Relaxed point defects in Zr2Te (Pnma)

Each is one defect in a periodic cell, named by the atoms that it adds and removes. Nearby atoms may have rearranged, and its site needn't be the most stable one. Unless it was free, the lattice is the bulk crystal's, which may come from another functional.

One Te vacancy (Te35Zr72), relaxed in r2SCAN:
107
Lattice="0 0 -10.7224 0 -11.5882 -10.7224 -20.0273 0 -21.4448" pbc="T T T"
Zr -19.359 -8.696 -38.691
Zr -16.88 -10.643 -37.104
Te -18.543 -8.712 -35.769
Zr -15.544 -8.731 -34.812
Zr -17.761 -10.664 -33.706
Zr -17.928 -6.775 -33.709
Zr -14.556 -11.007 -32.718
Te -15.237 -6.712 -32.595
Zr -13.257 -8.566 -31.631
Zr -16.723 -8.925 -31.43
Zr -17.072 -4.807 -31.33
Zr -19.7 -10.611 -31.014
Zr -19.686 -6.786 -31.031
Zr -19.701 -2.9 -31.01
Te -11.652 -10.719 -30.548
Zr -14.518 -10.552 -29.447
Zr -14.487 -6.74 -29.449
Te -17.432 -10.616 -29.159
Te -17.395 -6.825 -29.204
Te -17.405 -2.878 -29.173
Zr -12.083 -8.717 -28.37
Zr -9.713 -10.633 -27.975
Zr -19.335 -4.848 -27.996
Zr -19.364 -0.968 -27.99
Te -14.794 -4.816 -27.177
Te -14.816 -0.962 -27.224
Te -14.796 -8.698 -27.14
Zr -16.865 -6.759 -26.364
Zr -16.863 -2.91 -26.372
Zr -12.959 -10.67 -25.866
Zr -12.909 -6.762 -25.94
Zr -12.941 -2.859 -25.922
Zr -10.357 -8.726 -25.61
Zr -10.325 -4.809 -25.636
Zr -7.931 -10.625 -25.236
Zr -7.941 -6.774 -25.228
Te -18.564 -4.846 -25.063
Te -18.572 -0.982 -25.06
Zr -15.6 -1.081 -24.239
Zr -5.531 -8.699 -24.103
Zr -15.531 -4.785 -24.101
Te -12.616 -4.825 -23.77
Te -12.659 -8.683 -23.719
Te -12.652 -1.015 -23.623
Te -8.564 -8.698 -23.159
Te -8.534 -4.838 -23.178
Zr -17.941 -2.93 -22.997
Zr -10.61 -2.929 -22.663
Zr -10.662 -10.62 -22.642
Zr -10.665 -6.756 -22.62
Zr -2.903 -10.628 -22.286
Zr -6.825 -10.621 -21.892
Zr -6.829 -6.769 -21.895
Te -15.183 -2.767 -21.787
Te -4.784 -8.696 -21.046
Zr -13.216 -4.854 -20.97
Zr -17.117 -0.904 -20.625
Zr -9.406 -8.739 -20.213
Zr -9.366 -4.783 -20.238
Zr -9.33 -0.937 -20.216
Zr -2.061 -8.694 -19.875
Te -11.572 -2.784 -19.824
Te -11.442 -6.734 -19.684
Te -7.393 -10.618 -19.087
Te -7.418 -6.762 -19.095
Te -7.391 -2.89 -19.091
Zr -14.489 -2.866 -18.775
Zr -4.477 -10.626 -18.747
Zr -4.49 -6.765 -18.744
Te -1.448 -10.625 -17.809
Te -1.438 -6.764 -17.816
Zr -12.084 -4.772 -17.666
Zr -12.12 -0.958 -17.642
Zr -9.71 -2.871 -17.257
Zr -9.708 -6.758 -17.225
Zr -7.1 -8.697 -16.925
Zr -7.101 -4.826 -16.928
Zr -7.082 -0.962 -16.93
Zr -3.172 -8.688 -16.541
Zr -3.172 -4.841 -16.543
Te -5.21 -10.626 -15.688
Te -5.226 -6.764 -15.686
Te -5.215 -2.903 -15.691
Zr -0.64 -10.624 -14.885
Zr -0.649 -6.775 -14.884
Zr -10.36 -0.951 -14.885
Zr -7.932 -2.886 -14.517
Te -2.617 -8.699 -13.733
Te -2.619 -4.84 -13.735
Te -2.602 -0.974 -13.73
Zr -5.529 -4.83 -13.381
Zr -5.523 -0.97 -13.384
Te -8.546 -0.96 -12.44
Zr -0.306 -8.724 -11.893
Zr -0.313 -4.853 -11.887
Zr -0.294 -0.957 -11.868
Zr -2.912 -6.767 -11.564
Zr -2.915 -2.907 -11.563
Zr -6.828 -2.9 -11.173
Te -4.792 -4.835 -10.324
Te -4.786 -0.968 -10.325
Zr -2.077 -4.839 -9.151
Zr -2.069 -0.971 -9.146
Zr -4.474 -2.902 -8.029
Te -1.441 -2.912 -7.089
Zr -3.167 -0.975 -5.817
Zr -0.653 -2.92 -4.172

One Zr vacancy (Te36Zr71), relaxed in r2SCAN:
107
Lattice="0 0 -10.7224 0 -11.5882 -10.7224 -20.0273 0 -21.4448" pbc="T T T"
Zr -19.421 -8.671 -38.766
Te -18.454 -8.793 -35.934
Zr -15.54 -8.679 -34.83
Zr -17.912 -10.623 -33.759
Zr -17.946 -6.803 -33.776
Te -15.233 -10.623 -32.568
Te -15.253 -6.77 -32.538
Zr -13.197 -8.702 -31.699
Zr -17.124 -8.744 -31.281
Zr -17.144 -4.828 -31.34
Zr -19.695 -10.623 -31
Zr -19.713 -6.778 -31.017
Zr -19.713 -2.879 -31.017
Te -11.472 -10.623 -30.41
Zr -14.497 -10.623 -29.489
Zr -14.509 -6.791 -29.466
Te -17.424 -6.756 -29.15
Te -17.424 -2.901 -29.15
Te -17.394 -10.623 -28.999
Zr -12.115 -8.681 -28.364
Zr -9.703 -10.623 -27.955
Zr -19.372 -4.828 -27.99
Zr -19.421 -0.985 -28.043
Te -14.782 -4.828 -27.211
Te -14.847 -8.745 -27.111
Te -14.847 -0.912 -27.111
Zr -16.831 -6.691 -26.349
Zr -16.831 -2.966 -26.349
Zr -12.888 -10.623 -25.953
Zr -12.928 -6.765 -25.963
Zr -12.928 -2.892 -25.963
Zr -10.324 -8.682 -25.631
Zr -10.326 -4.828 -25.632
Zr -7.924 -10.623 -25.224
Zr -7.92 -6.757 -25.222
Te -18.454 -0.864 -25.212
Te -18.593 -4.828 -25.062
Zr -5.531 -8.69 -24.113
Zr -15.552 -4.828 -24.127
Zr -15.54 -0.978 -24.107
Te -12.628 -8.688 -23.78
Te -12.64 -4.828 -23.786
Te -12.628 -0.969 -23.78
Te -8.561 -8.69 -23.169
Te -8.562 -4.828 -23.17
Zr -17.946 -2.854 -23.053
Zr -10.676 -10.623 -22.619
Zr -10.68 -6.758 -22.625
Zr -10.68 -2.899 -22.625
Zr -2.925 -10.623 -22.309
Zr -6.842 -10.623 -21.895
Zr -6.839 -6.757 -21.899
Te -15.253 -2.887 -21.816
Te -4.794 -8.691 -21.062
Zr -13.204 -4.828 -20.973
Zr -13.197 -0.955 -20.977
Zr -17.124 -0.913 -20.559
Zr -9.357 -8.691 -20.248
Zr -9.358 -4.828 -20.245
Zr -9.357 -0.966 -20.248
Zr -2.08 -8.692 -19.893
Te -11.476 -6.763 -19.708
Te -11.476 -2.894 -19.708
Te -7.4 -10.623 -19.088
Te -7.397 -6.759 -19.093
Te -7.397 -2.897 -19.093
Zr -4.483 -10.623 -18.763
Zr -4.485 -6.764 -18.756
Zr -14.509 -2.866 -18.743
Te -1.474 -10.623 -17.824
Te -1.468 -6.752 -17.828
Zr -12.102 -4.828 -17.662
Zr -12.115 -0.976 -17.642
Zr -9.704 -6.757 -17.246
Zr -9.704 -2.9 -17.246
Zr -7.099 -8.689 -16.923
Zr -7.098 -4.828 -16.926
Zr -7.099 -0.968 -16.923
Zr -3.182 -8.687 -16.549
Zr -3.187 -4.828 -16.55
Te -5.217 -10.623 -15.694
Te -5.218 -6.759 -15.693
Te -5.218 -2.898 -15.693
Zr -0.702 -10.623 -14.889
Zr -0.632 -6.792 -14.885
Zr -10.324 -0.974 -14.908
Zr -7.92 -2.9 -14.5
Te -2.618 -8.688 -13.745
Te -2.597 -4.828 -13.75
Te -2.618 -0.969 -13.745
Zr -5.517 -4.828 -13.387
Zr -5.531 -0.966 -13.391
Te -8.561 -0.967 -12.446
Zr -0.297 -8.704 -11.922
Zr -0.301 -4.828 -11.893
Zr -2.913 -6.763 -11.581
Zr -2.913 -2.894 -11.581
Zr -6.839 -2.9 -11.176
Te -4.789 -4.828 -10.336
Te -4.794 -0.966 -10.339
Zr -2.078 -4.828 -9.163
Zr -2.08 -0.965 -9.171
Zr -4.485 -2.893 -8.033
Te -1.468 -2.905 -7.106
Zr -3.182 -0.97 -5.826
Zr -0.632 -2.865 -4.163
Zr -0.297 -0.953 -1.2
